Relaxed structures: I4/mmm In(101) on R-3m Bi2Te2S(0001)

7 cells of In(101) on 4 of Bi2Te2S(0001), with [12-1] along [1-210]; the film is strained by −2.6% and −3.2% in the plane and +4.8% along its normal. The learned potential PET-MAD placed the film on the substrate, for up to three pairs of terminations. DFT then relaxed up to 6 Å on each side of the interface, with the rest of the substrate held and the rest of the film rigid, and the same atoms of each slab alone.

The interface (Bi24In35S12Te24), relaxed in r2SCAN+rVV10:
95
Lattice="8.5184 0 0 -4.2592 7.3771 0 0 0 56" pbc="T T F"
Te 0.006 0.003 7.149
Te 4.265 0.003 7.149
Te -2.124 3.692 7.149
Te 2.136 3.692 7.149
Bi 2.135 1.235 8.921
Bi 6.394 1.235 8.921
Bi 0.005 4.924 8.921
Bi 4.264 4.924 8.921
S 0.005 2.462 10.663
S 4.264 2.462 10.663
S -2.125 6.15 10.663
S 2.134 6.15 10.663
Bi 0 0 12.387
Bi 4.259 0 12.387
Bi -2.13 3.689 12.387
Bi 2.13 3.689 12.387
Te 2.13 1.23 14.164
Te 6.389 1.23 14.164
Te 0 4.918 14.164
Te 4.259 4.918 14.164
Te 0 2.459 17.344
Te 4.259 2.459 17.344
Te -2.13 6.148 17.344
Te 2.13 6.148 17.344
Bi 0 0 19.121
Bi 4.259 0 19.121
Bi -2.13 3.689 19.121
Bi 2.13 3.689 19.121
S 2.13 1.23 20.851
S 6.389 1.23 20.851
S 0 4.918 20.851
S 4.259 4.918 20.851
Bi 0 2.459 22.581
Bi 4.259 2.459 22.581
Bi -2.13 6.148 22.581
Bi 2.13 6.148 22.581
Te 0 0 24.358
Te 4.259 0 24.358
Te -2.13 3.689 24.358
Te 2.13 3.689 24.358
Te 2.13 1.23 27.538
Te 6.389 1.23 27.538
Te 0 4.918 27.538
Te 4.259 4.918 27.538
Bi 0 2.459 29.315
Bi 4.259 2.459 29.315
Bi -2.13 6.148 29.315
Bi 2.13 6.148 29.315
S 0.001 0.002 31.053
S 4.246 0.001 31.05
S 2.132 3.693 31.054
S 6.382 3.686 31.051
Bi 2.121 1.223 32.759
Bi 6.394 1.224 32.757
Bi -0.001 4.916 32.769
Bi 4.265 4.926 32.758
Te 4.258 2.461 34.54
Te -0.009 2.46 34.576
Te -2.13 6.149 34.582
Te 2.119 6.148 34.576
In 1.323 3.583 37.738
In -1.728 4.569 37.721
In 0.651 6.725 37.659
In 1.896 0.434 37.784
In 7.371 1.406 37.777
In 4.348 2.509 37.818
In 3.77 5.653 37.758
In 0.009 0.252 40.534
In 5.479 1.311 40.529
In 2.437 2.385 40.533
In -0.588 3.407 40.49
In 4.892 4.481 40.531
In 1.83 5.547 40.469
In -1.204 6.57 40.491
In 3.324 1.024 43.196
In 0.282 2.078 43.196
In 5.758 3.132 43.196
In 2.715 4.186 43.196
In -0.327 5.24 43.196
In -3.369 6.294 43.196
In 2.107 7.347 43.196
In 1.486 0.683 45.984
In 6.962 1.737 45.984
In 3.919 2.791 45.984
In 0.877 3.844 45.984
In -2.165 4.898 45.984
In 3.311 5.952 45.984
In 0.269 7.006 45.984
In 8.169 0.349 48.769
In 5.127 1.402 48.769
In 2.085 2.456 48.769
In -0.958 3.51 48.769
In 4.519 4.564 48.769
In 1.476 5.618 48.769
In -1.566 6.672 48.769

The strained slab of I4/mmm In(101) alone (In35), relaxed in r2SCAN+rVV10:
35
Lattice="8.5184 0 0 -4.2592 7.3771 0 0 0 25.6" pbc="T T F"
In 2.065 0.352 7.46
In 7.542 1.406 7.462
In 4.499 2.459 7.46
In 1.457 3.513 7.462
In -1.585 4.567 7.458
In 3.891 5.621 7.457
In 0.849 6.675 7.462
In 0.171 0.128 10.153
In 5.646 1.183 10.153
In 2.605 2.236 10.153
In -0.438 3.291 10.153
In 5.038 4.344 10.151
In 1.997 5.398 10.153
In -1.047 6.452 10.153
In 3.669 0.896 12.8
In 0.627 1.95 12.8
In 6.103 3.004 12.8
In 3.061 4.057 12.8
In 0.019 5.111 12.8
In -3.024 6.165 12.8
In 2.452 7.219 12.8
In 1.831 0.554 15.588
In 7.307 1.608 15.588
In 4.265 2.662 15.588
In 1.223 3.716 15.588
In -1.82 4.77 15.588
In 3.657 5.824 15.588
In 0.614 6.878 15.588
In -0.003 0.22 18.373
In 5.473 1.274 18.373
In 2.43 2.328 18.373
In -0.612 3.382 18.373
In 4.864 4.436 18.373
In 1.822 5.49 18.373
In -1.22 6.544 18.373
